Relaxed point defects in NaLi2Ga4SbTe6 (P1)

Each is one defect in a periodic cell, named by the atoms that it adds and removes. Nearby atoms may have rearranged, and its site needn't be the most stable one. Unless it was free, the lattice is the bulk crystal's, which may come from another functional.

Li in place of one Te atom (Ga16Li9Na4Sb4Te23, charge +3), relaxed in r2SCAN:
56
Lattice="0.031 9.0148 -7.3416 -8.9588 7.537 0.0307 3.9762 4.712 14.8064" pbc="T T T"
Ga -6.403 13.252 -6.326
Te -2.422 11.097 -3.525
Ga 0.018 10.192 -3.257
Te 0.003 7.756 -2.327
Li -6.443 14.314 -2.334
Li -5.214 7.042 -2.115
Te -6.629 11.763 -1.402
Na -2.487 3.625 -1.065
Na -3.707 11.542 -0.767
Te -3.601 8.504 -0.318
Te -4.718 15.097 -0.116
Ga -8.856 7.658 0.075
Ga -1.124 7.68 0.051
Te -1.064 5.23 0.998
Ga 0.745 11.341 1.003
Ga -7.631 11.708 1.045
Ga -4.975 8.219 1.901
Sb 0.343 8.918 1.927
Sb -7.532 9.148 1.854
Ga -6.07 15.45 2.173
Te -5.025 5.705 2.734
Te 0.843 13.281 2.682
Te -6.092 12.939 2.878
Li -2.547 4.742 3.184
Li -2.272 12.236 3.201
Te -3.576 9.809 3.647
Te -4.927 17.325 3.589
Ga -1.169 8.904 4.234
Ga -2.512 16.591 4.31
Li 1.262 5.512 5.115
Te -1.31 6.408 5.081
Te -2.513 14.102 5.179
Li -4.719 12.096 5.356
Li 0.078 13.148 5.436
Te 1.188 2.829 5.88
Te -0.091 10.503 6.005
Na -5.078 8.907 6.177
Na 2.786 9.736 6.3
Te -6.149 14.36 7.04
Te 1.579 14.505 7.218
Ga -2.331 6.854 7.403
Ga -3.588 13.922 7.648
Te -3.755 11.3 8.081
Ga -1.257 10.481 8.392
Te -4.852 18.908 8.398
Ga 1.427 6.805 9.236
Sb -1.049 7.941 9.372
Sb -2.277 15.397 9.408
Ga 0.246 14.364 9.472
Te 0.031 11.843 10.223
Li -5.298 11.09 10.445
Li 2.605 10.956 10.585
Te 2.734 8.203 11.019
Ga -3.793 14.899 11.624
Te -3.88 12.417 12.423
Te -1.379 9.101 13.413

Li in place of one Te atom (Ga16Li9Na4Sb4Te23, charge -1), relaxed in r2SCAN:
56
Lattice="0.031 9.0148 -7.3416 -8.9588 7.537 0.0307 3.9762 4.712 14.8064" pbc="T T T"
Ga -6.464 13.137 -6.204
Te -5.131 14.478 -4.405
Li -1.37 6.261 -4.072
Te -2.51 11.097 -3.627
Ga -0.046 10.291 -3.141
Te -0.103 7.837 -2.178
Li -6.499 14.41 -2.051
Li -5.163 7.063 -1.864
Te -6.714 11.816 -1.287
Na -3.874 11.033 -1.029
Na -2.576 3.548 -0.932
Te -4.89 15.809 -0.228
Ga 0.025 0.151 0.186
Te -3.657 8.297 0.188
Ga -1.053 7.776 0.295
Te -2.228 12.639 0.932
Te -1.122 5.229 1.04
Ga 0.267 11.664 1.062
Ga -7.73 11.617 1.158
Sb -7.562 9.074 1.994
Ga -6.205 15.67 2.041
Sb 0.264 9.19 2.127
Li -2.966 10.041 2.142
Ga -4.934 8.188 2.789
Te -6.299 13.117 2.869
Te 1.462 13.163 2.905
Li -3.646 12.97 3.205
Li -2.558 4.819 3.316
Te -4.875 17.171 3.795
Ga -1.644 9.274 4.347
Ga -2.418 16.445 4.369
Te -1.407 6.566 5.11
Li 1.144 5.521 5.191
Li 0.136 12.919 5.338
Te -2.39 13.984 5.306
Na -4.763 9.546 5.614
Te 1.179 2.861 5.931
Te 0.043 10.378 6.193
Na 2.854 9.576 6.464
Te -6.197 14.24 7.182
Te 1.474 14.38 7.215
Ga -2.373 6.265 7.518
Ga -3.654 13.691 7.647
Te -3.658 11.092 8.13
Ga -1.167 10.289 8.496
Te -4.901 18.893 8.503
Ga 1.451 6.66 9.439
Sb -1.067 7.694 9.381
Sb -2.392 15.235 9.415
Ga 0.154 14.258 9.486
Te -0.002 11.768 10.378
Li -4.913 10.877 10.558
Te 2.712 8.219 11.162
Ga -3.806 14.921 11.726
Te -3.826 12.457 12.596
Te -1.445 9.073 13.517

Li in place of one Te atom (Ga16Li9Na4Sb4Te23, charge -3), relaxed in r2SCAN:
56
Lattice="0.031 9.0148 -7.3416 -8.9588 7.537 0.0307 3.9762 4.712 14.8064" pbc="T T T"
Ga -0.017 8.988 -7.147
Te -5.141 14.347 -4.345
Li -1.283 6.241 -4.041
Te -2.492 11.062 -3.602
Ga -0.036 10.215 -3.085
Te -0.076 7.791 -2.045
Li -6.408 14.409 -1.906
Li -5.139 7.059 -1.773
Te -6.638 11.723 -1.217
Na -3.755 11.035 -0.951
Na -2.432 3.591 -0.713
Te -4.739 16.24 -0.603
Te -3.652 8.312 0.304
Ga -1.047 7.872 0.46
Te -2.466 12.921 1.03
Ga -0.05 11.736 1.123
Te -0.852 5.257 1.192
Ga -7.57 11.361 1.284
Ga -6.389 15.295 1.545
Sb -7.604 8.805 2.012
Sb 0.178 9.354 2.257
Li -3.572 10.461 2.403
Te 1.408 13.197 2.87
Ga -4.905 8.09 2.954
Li -4.136 14.183 3.038
Te -5.825 12.085 3.142
Li -2.489 4.804 3.335
Te -4.788 17.002 3.539
Ga -1.9 9.19 4.32
Ga -2.366 16.469 4.348
Te -1.153 6.549 5.021
Li 1.382 5.396 5.111
Te -2.447 13.954 5.225
Li 0.086 12.945 5.302
Na -4.853 10.036 5.478
Te 1.003 2.851 6.044
Na 2.777 9.546 6.115
Te -0.054 10.399 6.133
Te -6.151 14.287 7.194
Te 1.421 14.353 7.231
Ga -2.365 6.397 7.319
Ga -3.611 13.706 7.617
Te -3.634 11.139 8.18
Te -4.956 18.663 8.384
Ga -1.129 10.309 8.491
Ga -2.471 17.79 8.607
Sb -1.043 7.722 9.323
Ga 1.457 6.699 9.442
Sb -2.386 15.197 9.436
Ga 0.15 14.229 9.537
Te 0.05 11.747 10.424
Li -4.974 10.774 10.552
Te 2.713 8.193 11.263
Ga -3.791 14.885 11.769
Te -3.841 12.389 12.605
Te -1.345 9.024 13.558

Li in place of one Te atom (Ga16Li9Na4Sb4Te23, charge +2, atomic moments summing to 0.5 μB), relaxed in r2SCAN:
56
Lattice="0.031 9.0148 -7.3416 -8.9588 7.537 0.0307 3.9762 4.712 14.8064" pbc="T T T"
Ga -6.366 13.218 -6.344
Li -1.274 6.31 -4.183
Te -2.391 11.108 -3.593
Ga 0.076 10.289 -3.231
Te 0.066 7.838 -2.292
Li -6.375 14.341 -2.287
Li -5.121 7.007 -2.094
Te -6.45 11.754 -1.393
Na -2.496 3.525 -1.133
Na -3.421 11.525 -0.752
Te -3.573 8.495 -0.272
Te -4.669 14.967 0.025
Ga -8.814 7.653 0.06
Ga -1.067 7.739 0.105
Te -1.054 5.213 0.845
Ga -7.622 11.699 0.988
Ga 0.019 11.697 0.994
Sb -7.518 9.154 1.844
Ga -4.968 8.219 1.943
Sb 0.276 9.149 1.913
Ga -6.191 15.55 2.2
Te -5.006 5.68 2.716
Te 1.277 13.255 2.758
Li -3.636 12.47 2.958
Te -6.358 13.035 2.982
Li -2.489 4.751 3.08
Te -4.847 17.313 3.585
Te -3.72 9.77 3.782
Ga -1.213 8.975 4.188
Ga -2.45 16.491 4.261
Te -1.382 6.452 5.034
Te -2.493 13.979 5.038
Li 1.115 5.499 5.286
Li 0.105 13.114 5.263
Li -5.088 11.937 5.582
Te 1.21 2.845 5.946
Te -0.036 10.481 5.98
Na 2.837 9.734 6.261
Na -5.154 8.832 6.438
Te -6.093 14.368 7.044
Te 1.599 14.413 7.167
Ga -2.286 6.809 7.414
Ga -3.513 13.884 7.531
Te -3.645 11.273 8.078
Ga -1.15 10.421 8.368
Te -4.813 18.895 8.381
Ga 1.573 6.727 9.32
Sb -2.231 15.351 9.346
Sb -0.938 7.872 9.361
Ga 0.291 14.328 9.437
Te 0.091 11.815 10.225
Li -5.061 11.046 10.428
Te 2.856 8.267 11.024
Ga -3.684 14.924 11.63
Te -3.77 12.443 12.439
Te -1.368 9.045 13.379

Li in place of one Te atom (Ga16Li9Na4Sb4Te23, charge -2, atomic moments summing to 0.6 μB), loosely relaxed in r2SCAN:
56
Lattice="0.031 9.0148 -7.3416 -8.9588 7.537 0.0307 3.9762 4.712 14.8064" pbc="T T T"
Ga 0.051 9.016 -7.143
Ga -6.422 13.074 -6.183
Te -5.14 14.375 -4.32
Li -1.318 6.214 -4.071
Te -2.52 11.036 -3.611
Ga -0.063 10.212 -3.105
Te -0.132 7.784 -2.077
Li -6.497 14.363 -1.951
Li -5.093 7.068 -1.756
Te -6.686 11.72 -1.248
Na -3.808 11.016 -0.974
Na -2.395 3.517 -0.802
Te -4.85 16.005 -0.391
Ga -1.057 7.816 0.428
Te -3.658 8.341 0.385
Te -2.344 12.801 0.979
Ga 0.1 11.705 1.08
Te -0.951 5.228 1.168
Ga -7.626 11.429 1.24
Ga -6.286 15.481 1.892
Sb -7.578 8.881 2.032
Sb 0.201 9.283 2.22
Li -3.706 10.568 2.389
Te 1.444 13.177 2.865
Li -3.842 14.244 2.918
Ga -4.907 8.092 2.973
Te -5.916 12.448 2.997
Li -2.529 4.768 3.347
Te -4.752 17.065 3.691
Ga -1.867 9.226 4.238
Ga -2.295 16.468 4.41
Te -1.292 6.565 5.03
Li 1.278 5.46 5.074
Te -2.404 13.951 5.236
Li 0.121 12.927 5.298
Na -4.878 9.898 5.543
Te 1.043 2.866 5.964
Te -0.107 10.386 6.121
Na 2.729 9.602 6.236
Te -6.183 14.285 7.143
Te 1.477 14.308 7.225
Ga -2.373 6.321 7.384
Ga -3.645 13.705 7.593
Te -3.679 11.129 8.166
Te -4.904 18.711 8.425
Ga -1.183 10.292 8.481
Sb -1.049 7.701 9.336
Ga 1.459 6.672 9.402
Sb -2.378 15.181 9.409
Ga 0.157 14.196 9.503
Te 0.021 11.717 10.397
Li -4.943 10.82 10.574
Te 2.728 8.17 11.193
Ga -3.786 14.858 11.732
Te -3.795 12.38 12.608
Te -1.295 9.04 13.589

Li in place of one Sb atom (Ga16Li9Na4Sb3Te24, charge +4), relaxed in r2SCAN:
56
Lattice="0.031 9.0148 -7.3416 -8.9588 7.537 0.0307 3.9762 4.712 14.8064" pbc="T T T"
Te -4.882 14.438 -4.569
Te -2.389 11.017 -3.912
Ga -0.526 10.063 -2.527
Te 0.039 7.624 -2.185
Li -6.227 14.631 -2.182
Te -6.636 11.926 -1.543
Na -3.792 11.194 -1.174
Na -2.5 3.629 -1.128
Te -3.536 8.28 -0.319
Te -4.95 15.618 -0.004
Ga -1.016 7.681 0.238
Ga -7.58 12.467 0.752
Te -2.3 12.689 0.904
Te -1.127 5.168 1.008
Ga 0.087 11.748 1.258
Ga -4.179 7.747 2.073
Sb 0.19 9.172 2.066
Ga -6.219 15.858 2.257
Te -6.314 13.156 2.894
Te 1.443 13.186 2.931
Li -3.676 12.315 3.139
Li -2.33 4.717 3.394
Te -3.709 9.575 3.828
Li -6.296 10.581 3.837
Te -5.009 17.286 4.038
Ga -2.57 16.377 4.304
Ga -1.121 8.856 4.435
Li -0.154 12.981 5.149
Te -2.675 13.903 5.118
Li 1.063 5.441 5.176
Te -1.423 6.413 5.235
Te 0.953 2.775 5.986
Te -0.021 10.461 6.124
Na -5.141 9.403 6.594
Na 2.781 9.608 6.892
Ga 3.626 13.489 6.98
Te 1.269 14.443 6.994
Te 2.641 6.652 7.058
Ga -3.753 13.769 7.516
Ga -2.393 6.242 7.688
Te -3.642 11.261 8.27
Ga -2.393 17.873 8.387
Ga -1.242 10.278 8.454
Te -4.705 19.194 8.66
Ga 1.353 6.63 9.342
Ga 0.04 14.167 9.331
Sb -2.437 15.309 9.282
Sb -1.128 7.74 9.401
Te 0.031 11.751 10.255
Li -4.935 10.913 10.592
Li 2.56 10.984 10.667
Te 2.654 8.271 10.96
Ga -3.923 15.012 11.532
Te -3.722 12.565 12.475
Li -1.192 11.572 12.709
Te -1.416 8.975 13.36

Li in place of one Sb atom (Ga16Li9Na4Sb3Te24, charge -2), loosely relaxed in r2SCAN:
56
Lattice="0.031 9.0148 -7.3416 -8.9588 7.537 0.0307 3.9762 4.712 14.8064" pbc="T T T"
Ga -6.358 13.308 -6.18
Te -8.41 14.971 -6.201
Li -1.247 6.421 -4.354
Te -4.835 14.43 -4.327
Te -2.55 10.887 -3.587
Ga -0.06 10.044 -3.314
Te -0.095 7.652 -2.175
Li -6.49 14.289 -2.123
Te -6.75 11.696 -1.456
Na -3.949 10.85 -0.943
Te -3.777 7.984 -0.154
Te -4.979 15.618 -0.181
Ga -1.23 7.423 0.189
Te -1.222 4.88 0.887
Ga -7.887 10.985 0.861
Te -2.358 12.66 0.892
Ga 0.083 11.687 1.086
Sb 0.104 9.048 1.926
Ga -7.598 8.503 1.965
Ga -5.128 7.91 2.13
Ga -6.325 15.553 2.093
Te -6.487 12.907 2.683
Te 1.411 13.257 2.757
Li -3.829 12.341 3.187
Li -2.322 4.553 3.315
Li -6.399 10.313 3.561
Te -3.703 9.577 3.77
Te -5.039 17.189 3.764
Ga -1.192 8.835 4.32
Ga -2.55 16.459 4.279
Te -2.586 13.959 5.051
Li 1.349 5.405 5.22
Te -1.262 6.352 5.169
Li 0.045 13.199 5.261
Te 0.99 2.727 5.905
Te -0.084 10.502 6.012
Na -5.099 9.487 6.503
Na 2.93 10.276 6.643
Te 2.725 7.059 6.985
Te 1.617 14.263 7.165
Ga -3.685 13.963 7.47
Ga -2.414 6.208 7.562
Te -3.657 11.398 8.203
Ga -1.234 10.387 8.414
Ga 0.144 14.318 9.227
Ga 1.41 6.807 9.276
Sb -1.161 7.786 9.292
Sb -2.382 15.384 9.279
Te 0.035 11.805 10.212
Li -4.94 10.997 10.572
Te 2.71 8.388 10.92
Ga -3.849 14.857 11.489
Li -1.506 11.701 12.542
Te -4.062 12.581 12.556
Te -1.508 9.064 13.384
Na 1.299 8.011 13.567

Li in place of one Sb atom (Ga16Li9Na4Sb3Te24, charge -4), loosely relaxed in r2SCAN:
56
Lattice="0.031 9.0148 -7.3416 -8.9588 7.537 0.0307 3.9762 4.712 14.8064" pbc="T T T"
Ga -6.417 13.11 -6.203
Te -4.984 14.526 -4.487
Te -2.525 10.964 -3.652
Ga 0.059 10.13 -3.614
Te -0.051 7.748 -2.283
Li -6.438 14.42 -2.155
Te -6.685 11.844 -1.41
Na -3.864 10.999 -0.982
Te -3.74 8.114 -0.312
Te -4.949 15.825 -0.17
Ga -1.192 7.603 0.08
Te -1.137 5.123 0.938
Ga -7.785 11.24 1.033
Te -2.341 12.75 0.958
Ga 0.15 11.783 1.074
Ga -8.033 8.524 1.208
Ga -5.438 8.003 1.798
Sb 0.132 9.159 1.915
Ga -6.26 15.701 2.171
Te -6.425 13.122 2.756
Te 1.418 13.234 2.951
Li -2.489 4.664 3.212
Li -3.848 12.345 3.206
Li -6.597 10.131 3.279
Te -3.786 9.579 3.577
Te -4.949 17.32 3.885
Ga -1.309 8.869 4.221
Ga -2.502 16.458 4.345
Te -1.303 6.378 5.128
Te -2.621 13.936 5.115
Li 1.295 5.393 5.201
Li -0.007 13.152 5.375
Te 0.958 2.758 5.879
Te -0.164 10.454 6.023
Na -5.086 9.667 6.299
Na 2.744 9.848 6.633
Te 2.713 6.837 7.127
Te 1.632 14.152 7.259
Ga -2.424 6.257 7.533
Ga -3.666 13.841 7.566
Te -3.649 11.289 8.321
Te -4.618 19.134 8.417
Ga -1.194 10.314 8.474
Sb -1.125 7.728 9.339
Ga 0.175 14.239 9.339
Sb -2.344 15.241 9.357
Ga 1.435 6.731 9.451
Te 0.095 11.704 10.274
Li 2.788 10.961 10.503
Li -4.916 11.062 10.747
Te 2.747 8.267 11.113
Ga -3.735 14.872 11.654
Li -1.391 11.558 12.615
Te -3.91 12.587 12.772
Te -1.325 8.925 13.464
Na 1.49 7.962 13.847

Li in place of one Sb atom (Ga16Li9Na4Sb3Te24, charge +3, atomic moments summing to 0.5 μB), relaxed in r2SCAN:
56
Lattice="0.031 9.0148 -7.3416 -8.9588 7.537 0.0307 3.9762 4.712 14.8064" pbc="T T T"
Ga -6.311 13.235 -6.317
Te -4.86 14.559 -4.549
Te -2.317 11.034 -3.964
Ga -0.534 9.991 -2.527
Li -6.248 14.547 -2.186
Te 0.006 7.56 -2.128
Li -5.129 6.934 -2.025
Te -6.633 11.854 -1.496
Na -2.524 3.612 -1.159
Na -3.736 11.225 -1.234
Te -3.575 8.364 -0.25
Te -4.934 15.641 -0.036
Ga -1.123 7.671 0.291
Ga -7.646 12.411 0.766
Te -2.31 12.679 0.933
Te -1.189 5.141 1.014
Ga 0.081 11.699 1.227
Ga -4.809 8.087 2.041
Sb 0.187 9.134 2.075
Ga -6.223 15.806 2.225
Te -6.324 13.098 2.873
Te 1.444 13.171 2.888
Li -3.674 12.303 3.202
Li -2.367 4.779 3.421
Li -6.315 10.323 3.595
Te -3.631 9.621 3.87
Te -5.002 17.252 4.012
Ga -2.54 16.413 4.326
Ga -1.132 8.865 4.452
Li -0.133 12.926 5.127
Te -2.632 13.933 5.129
Li 1.124 5.367 5.187
Te -1.339 6.404 5.264
Te 0.966 2.707 5.959
Te 0.062 10.432 6.151
Na -5.098 9.451 6.538
Na 2.894 9.626 6.918
Te 2.671 6.667 7.047
Ga 3.631 13.498 6.969
Te 1.259 14.424 6.976
Ga -3.72 13.792 7.525
Ga -2.381 6.23 7.681
Te -3.601 11.277 8.268
Ga -1.197 10.295 8.458
Te -4.678 19.266 8.698
Ga 1.358 6.63 9.322
Ga 0.06 14.186 9.343
Sb -2.414 15.34 9.289
Sb -1.122 7.748 9.399
Te 0.034 11.772 10.286
Li -4.944 10.875 10.551
Li 2.565 10.986 10.657
Te 2.672 8.264 10.946
Ga -3.903 14.994 11.528
Te -3.735 12.528 12.431
Te -1.436 9.027 13.403

Li in place of one Sb atom (Ga16Li9Na4Sb3Te24, charge -1, atomic moments summing to 0.6 μB), relaxed in r2SCAN:
56
Lattice="0.031 9.0148 -7.3416 -8.9588 7.537 0.0307 3.9762 4.712 14.8064" pbc="T T T"
Ga -6.417 13.312 -6.264
Te -8.529 15.038 -6.164
Te -4.936 14.458 -4.403
Li -1.284 6.377 -4.297
Te -2.521 10.904 -3.588
Ga -0.019 10.062 -3.289
Te -0.085 7.655 -2.188
Li -6.478 14.295 -2.122
Te -6.729 11.707 -1.451
Na -3.922 10.886 -0.938
Te -3.773 8.005 -0.198
Te -4.976 15.602 -0.184
Ga -1.219 7.462 0.173
Te -1.202 4.933 0.914
Ga -7.862 11.053 0.881
Te -2.348 12.663 0.919
Ga 0.084 11.682 1.101
Sb 0.107 9.052 1.923
Ga -7.597 8.582 1.957
Ga -5.127 7.951 2.068
Ga -6.328 15.543 2.081
Te -6.478 12.904 2.692
Te 1.432 13.24 2.761
Li -3.816 12.34 3.205
Li -2.385 4.581 3.285
Li -6.396 10.333 3.632
Te -3.718 9.566 3.747
Te -5.039 17.163 3.761
Ga -1.21 8.807 4.297
Ga -2.556 16.431 4.25
Te -2.54 13.947 5.068
Li 1.317 5.415 5.214
Te -1.301 6.332 5.152
Li 0.076 13.102 5.234
Te 0.993 2.74 5.927
Te -0.084 10.449 6.012
Na -5.095 9.466 6.505
Na 2.923 10.18 6.648
Te -6.222 14.563 7.022
Te 1.628 14.312 7.137
Ga -3.677 13.92 7.465
Ga -2.416 6.199 7.562
Te -3.655 11.372 8.223
Ga -1.238 10.36 8.405
Sb -2.372 15.377 9.248
Ga 1.42 6.778 9.279
Sb -1.148 7.77 9.289
Ga 0.198 14.3 9.289
Te 0.034 11.791 10.209
Li -4.928 10.974 10.591
Te 2.739 8.332 10.943
Ga -3.793 14.859 11.502
Li -1.503 11.719 12.542
Te -4.106 12.586 12.601
Te -1.541 9.074 13.358
Na 1.316 8.139 13.595

Li in place of one Sb atom (Ga16Li9Na4Sb3Te24, charge -3, atomic moments summing to 0.6 μB), loosely relaxed in r2SCAN:
56
Lattice="0.031 9.0148 -7.3416 -8.9588 7.537 0.0307 3.9762 4.712 14.8064" pbc="T T T"
Ga -6.424 13.148 -6.198
Te -4.905 14.495 -4.491
Ga -0.009 10.091 -3.596
Te -2.547 10.945 -3.636
Te -0.055 7.726 -2.304
Li -6.413 14.485 -2.184
Te -6.673 11.904 -1.454
Na -3.891 11.004 -0.948
Te -3.717 8.1 -0.329
Te -4.947 15.79 -0.164
Ga -1.175 7.571 0.069
Te -1.154 5.068 0.876
Ga -7.788 11.239 0.914
Te -2.316 12.732 0.951
Ga 0.152 11.741 1.053
Ga -7.766 8.536 1.376
Ga -5.268 7.937 1.83
Sb 0.122 9.123 1.9
Ga -6.29 15.648 2.139
Te -6.437 13.04 2.73
Te 1.434 13.215 2.896
Li -2.403 4.626 3.218
Li -3.833 12.334 3.2
Li -6.607 10.146 3.287
Te -3.796 9.556 3.588
Te -4.999 17.242 3.876
Ga -1.299 8.84 4.228
Ga -2.541 16.416 4.333
Te -1.305 6.361 5.131
Te -2.617 13.906 5.123
Li 1.299 5.394 5.202
Li 0.016 13.15 5.356
Te 0.967 2.733 5.833
Te -0.203 10.449 6.023
Na -5.078 9.649 6.345
Na 2.756 9.978 6.684
Te 2.702 6.898 7.096
Te 1.594 14.186 7.255
Ga -2.412 6.249 7.547
Ga -3.695 13.846 7.562
Te -3.691 11.31 8.381
Ga -1.243 10.318 8.476
Te -4.574 19.305 8.511
Sb -1.135 7.729 9.346
Ga 0.138 14.254 9.324
Sb -2.374 15.268 9.344
Ga 1.431 6.729 9.417
Te 0.065 11.719 10.258
Li 2.737 10.97 10.497
Li -4.897 11.067 10.871
Te 2.735 8.276 11.08
Ga -3.744 14.911 11.643
Li -1.406 11.575 12.6
Te -3.88 12.688 12.894
Te -1.419 8.949 13.441
Na 1.389 7.971 13.765

Li in place of one Ga atom (Ga15Li9Na4Sb4Te24, charge -1, atomic moments summing to 0.6 μB), relaxed in r2SCAN:
56
Lattice="0.031 9.0148 -7.3416 -8.9588 7.537 0.0307 3.9762 4.712 14.8064" pbc="T T T"
Te -4.957 14.465 -4.628
Li -1.242 6.291 -4.068
Te -2.66 11.025 -3.315
Ga -0.11 10.37 -3.123
Te 0.095 7.868 -2.251
Li -6.282 14.454 -2.214
Te -6.591 11.846 -1.318
Na -2.615 3.617 -0.979
Na -3.932 10.73 -0.476
Te -4.89 15.856 -0.266
Te -3.635 7.779 -0.187
Ga -1.044 7.739 0.117
Ga 0.059 0.228 0.263
Te -2.324 12.825 0.948
Te -1.078 5.221 0.974
Ga -7.68 11.687 1.11
Ga 0.093 11.802 1.086
Sb 0.197 9.234 1.953
Ga -6.252 15.721 1.987
Li -4.948 8.152 2.144
Sb -7.583 9.191 2.066
Te -6.307 13.212 2.822
Te 1.415 13.206 2.921
Li -2.454 4.717 3.27
Li -3.704 12.489 3.267
Te -3.581 9.851 3.634
Te -4.936 17.208 3.741
Ga -1.267 8.989 4.277
Ga -2.503 16.379 4.284
Te -1.291 6.472 5.082
Li 1.268 5.529 5.18
Te -2.49 13.929 5.209
Li 0.098 13.056 5.369
Te 1.056 2.934 5.985
Te -0.001 10.438 6.099
Na -5.013 9.711 6.203
Na 2.828 9.604 6.435
Te -6.176 14.271 7.198
Te 1.495 14.468 7.303
Ga -2.363 6.316 7.491
Ga -3.617 13.761 7.611
Te -3.579 11.234 8.355
Ga -1.127 10.308 8.484
Ga -2.466 17.842 8.545
Te -4.866 18.923 8.455
Sb -1.065 7.731 9.348
Ga 1.457 6.702 9.447
Sb -2.378 15.267 9.409
Ga 0.166 14.32 9.567
Te 0.135 11.764 10.297
Li -4.973 10.935 10.672
Te 2.738 8.26 11.163
Ga -3.774 14.97 11.732
Li -1.278 11.57 12.62
Te -3.847 12.518 12.645
Te -1.507 8.972 13.416

Ga in place of one Te atom (Ga17Li8Na4Sb4Te23, charge +1), relaxed in r2SCAN:
56
Lattice="0.031 9.0148 -7.3416 -8.9588 7.537 0.0307 3.9762 4.712 14.8064" pbc="T T T"
Te -5.243 14.421 -4.391
Li -1.394 6.253 -4.094
Te -2.643 11.093 -3.538
Ga -0.189 10.314 -3.06
Te -0.148 7.834 -2.182
Li -6.551 14.391 -1.981
Li -5.11 7.074 -1.814
Te -6.669 11.781 -1.316
Na -2.543 3.575 -0.988
Na -3.871 11.007 -0.845
Te -4.859 15.803 -0.268
Ga -0.005 0.088 0.118
Ga -0.907 7.713 0.333
Te -3.485 8.394 0.529
Te -2.206 12.759 0.869
Te -1.07 5.193 1.037
Ga 0.252 11.808 1.027
Ga -7.641 11.672 1.122
Sb -7.777 9.116 2.013
Sb 0.454 9.262 1.976
Ga -6.05 15.68 2.051
Ga -5.466 7.986 2.64
Te -6.236 13.133 2.853
Te 1.496 13.225 2.863
Li -2.613 4.793 3.238
Ga -3.319 9.05 3.201
Li -3.584 12.806 3.158
Te -4.814 17.253 3.75
Ga -1.03 9.093 4.216
Ga -2.38 16.499 4.336
Te -1.434 6.575 5.012
Li 1.154 5.564 5.105
Li 0.125 13.11 5.24
Te -2.416 14.031 5.222
Te 1.098 2.933 5.876
Na -4.974 9.591 5.881
Te -0.022 10.55 6.102
Na 2.783 9.595 6.346
Te -6.211 14.275 7.101
Te 1.476 14.422 7.22
Ga -2.331 6.318 7.515
Ga -3.662 13.754 7.56
Te -3.665 11.175 8.119
Ga -1.212 10.324 8.483
Ga -2.577 17.806 8.543
Te -4.973 18.863 8.453
Sb -1.029 7.758 9.336
Ga 1.484 6.711 9.371
Sb -2.414 15.234 9.384
Ga 0.13 14.27 9.477
Te -0.01 11.782 10.351
Li -4.89 10.953 10.538
Te 2.731 8.233 11.121
Ga -3.815 14.909 11.699
Te -3.772 12.452 12.598
Te -1.425 9.093 13.533

Ga in place of one Te atom (Ga17Li8Na4Sb4Te23, charge +3), relaxed in r2SCAN:
56
Lattice="0.031 9.0148 -7.3416 -8.9588 7.537 0.0307 3.9762 4.712 14.8064" pbc="T T T"
Te -4.989 14.588 -4.602
Li -1.351 6.23 -4.114
Te -2.545 11.002 -3.5
Ga -0.106 10.14 -3.192
Li -6.427 14.26 -2.307
Te 0.014 7.729 -2.222
Li -5.222 6.995 -2.082
Te -6.516 11.711 -1.366
Na -2.596 3.5 -1.031
Na -3.543 11.504 -0.576
Te -3.667 8.444 -0.277
Te -4.914 15.438 -0.182
Ga -1.198 7.633 0.115
Ga -8.857 7.636 0.186
Te -1.13 5.142 0.952
Ga -7.681 11.658 1
Ga 0.577 11.32 1.172
Ga -5.019 8.092 1.956
Sb 0.207 8.89 2.039
Sb -7.557 9.132 1.965
Ga -6.185 15.52 2.133
Ga -1.615 13.758 2.213
Te 1.224 13.312 2.774
Te -6.341 13.025 2.869
Li -2.504 4.678 3.237
Te -4.918 17.246 3.638
Te -3.703 9.589 3.734
Li -3.992 12.243 3.829
Ga -1.286 8.822 4.326
Ga -2.498 16.537 4.329
Te -2.402 14.026 5.107
Te -1.317 6.337 5.186
Li 1.303 5.473 5.266
Li 0.155 13.043 5.387
Te -0.105 10.418 6.027
Te 0.635 2.91 6.06
Na -5.4 9.347 6.237
Na 2.802 9.82 6.324
Te -6.117 14.433 7.022
Te 1.567 14.393 7.251
Ga -2.44 6.793 7.466
Ga -3.636 13.791 7.625
Te -3.737 11.218 8.101
Ga -1.238 10.486 8.398
Ga -2.456 17.868 8.514
Te -4.859 18.878 8.493
Ga 1.547 6.895 9.246
Sb -1.024 7.888 9.379
Sb -2.312 15.286 9.368
Ga 0.198 14.279 9.473
Te 0.033 11.772 10.279
Li -4.999 10.976 10.522
Te 2.774 8.203 11.13
Ga -3.736 14.873 11.665
Te -3.857 12.417 12.538
Te -1.436 9.065 13.437
